Relaxed point defects in Cu2ZnSiSe4 (I-42m)

Each is one defect in a periodic cell, named by the atoms that it adds and removes. Nearby atoms may have rearranged, and its site needn't be the most stable one. Unless it was free, the lattice is the bulk crystal's, which may come from another functional.

One interstitial H atom (Cu12HSe24Si6Zn6, charge +1), loosely relaxed in r2SCAN:
49
Lattice="2.7612 -8.2836 -5.5403 2.7612 8.2836 -5.5403 8.2836 -2.7612 5.5403" pbc="T T T"
Cu 5.534 -2.799 -8.298
H 5.896 2.042 -7.443
Se 9.697 -1.35 -6.956
Se 6.834 -4.26 -6.935
Se 4.206 -1.345 -6.95
Se 4.181 4.167 -6.875
Se 6.967 1.136 -6.788
Si 5.523 -5.573 -5.566
Si 11.015 -0.038 -5.589
Zn 8.299 -2.839 -5.54
Si 5.455 -0.135 -5.453
Si 5.545 5.492 -5.538
Se 6.842 -6.839 -4.165
Se 9.766 -4.259 -4.156
Se 4.279 -4.186 -4.188
Se 12.318 -1.365 -4.215
Se 9.745 1.252 -4.154
Se 4.203 6.776 -4.178
Se 6.861 -1.355 -4.134
Se 4.223 1.261 -4.129
Se 6.821 4.192 -4.128
Cu 2.438 -5.165 -3.151
Cu 5.538 -8.332 -2.865
Cu 8.301 -5.544 -2.779
Cu 11.041 -2.785 -2.769
Cu 2.75 -0.032 -2.758
Cu 5.535 2.718 -2.755
Cu 11.063 2.701 -2.782
Cu 8.292 5.494 -2.757
Cu 5.547 -2.768 -2.721
Cu 8.295 -0.026 -2.746
Se 9.584 -7.019 -1.405
Se 6.99 -4.105 -1.393
Se 4.067 -1.482 -1.382
Se 9.587 -1.503 -1.386
Se 1.437 1.425 -1.406
Se 6.975 1.408 -1.383
Se 9.59 4.011 -1.407
Zn 11.02 -5.551 -0.023
Si 8.288 -2.803 0.012
Zn 11 -0.081 0.029
Zn 5.535 -0.04 0.013
Si 8.296 2.708 -0.004
Zn 5.604 -5.451 0.099
Se 9.6 -4.103 1.391
Se 6.982 -1.503 1.389
Se 9.601 1.424 1.398
Cu 8.276 -0.03 2.748
Zn 8.296 -2.822 5.483

One interstitial H atom (Cu12HSe24Si6Zn6, charge -1), loosely relaxed in r2SCAN:
49
Lattice="2.7612 -8.2836 -5.5403 2.7612 8.2836 -5.5403 8.2836 -2.7612 5.5403" pbc="T T T"
Cu 5.454 -2.679 -8.224
Se 6.853 1.342 -7.141
Se 9.703 -1.326 -6.961
Se 6.802 -4.2 -6.923
Se 4.164 4.173 -6.95
Se 4.352 -1.163 -6.789
Si 5.51 -5.535 -5.563
Zn 2.854 -2.656 -5.636
Zn 8.215 2.683 -5.616
Si 5.489 5.481 -5.57
Zn 8.287 -2.795 -5.521
Si 5.892 0.355 -5.246
H 6.765 1.222 -4.421
Se 6.852 -6.83 -4.202
Se 4.185 -4.236 -4.21
Se 12.293 -1.344 -4.182
Se 9.71 1.258 -4.192
Se 6.801 4.198 -4.186
Se 4.187 6.782 -4.187
Se 9.765 -4.224 -4.144
Se 6.873 -1.441 -4.09
Se 4.096 1.332 -4.085
Cu 5.542 -8.324 -2.88
Cu 2.685 -5.509 -2.87
Cu 8.284 -5.525 -2.779
Cu 5.481 -2.843 -2.771
Cu 8.303 -0.08 -2.755
Cu 2.684 -0.049 -2.763
Cu 11 2.718 -2.804
Cu 5.463 2.775 -2.764
Cu 8.254 5.507 -2.798
Cu 11.104 -2.83 -2.677
Se 9.591 -6.971 -1.385
Se 6.961 -4.099 -1.38
Se 4.037 -1.496 -1.416
Se 9.606 -1.487 -1.357
Se 1.413 1.433 -1.391
Se 6.97 1.439 -1.418
Se 9.561 4.039 -1.412
Zn 5.516 -0.032 -0.056
Si 8.268 -8.304 -0.036
Si 8.275 -2.791 -0.004
Zn 11.002 -0.01 0.045
Si 8.266 2.735 -0.002
Zn 11.01 5.494 -0.011
Se 9.56 -4.114 1.367
Se 6.965 -1.47 1.368
Se 9.582 1.483 1.414
Cu 8.257 0 2.757
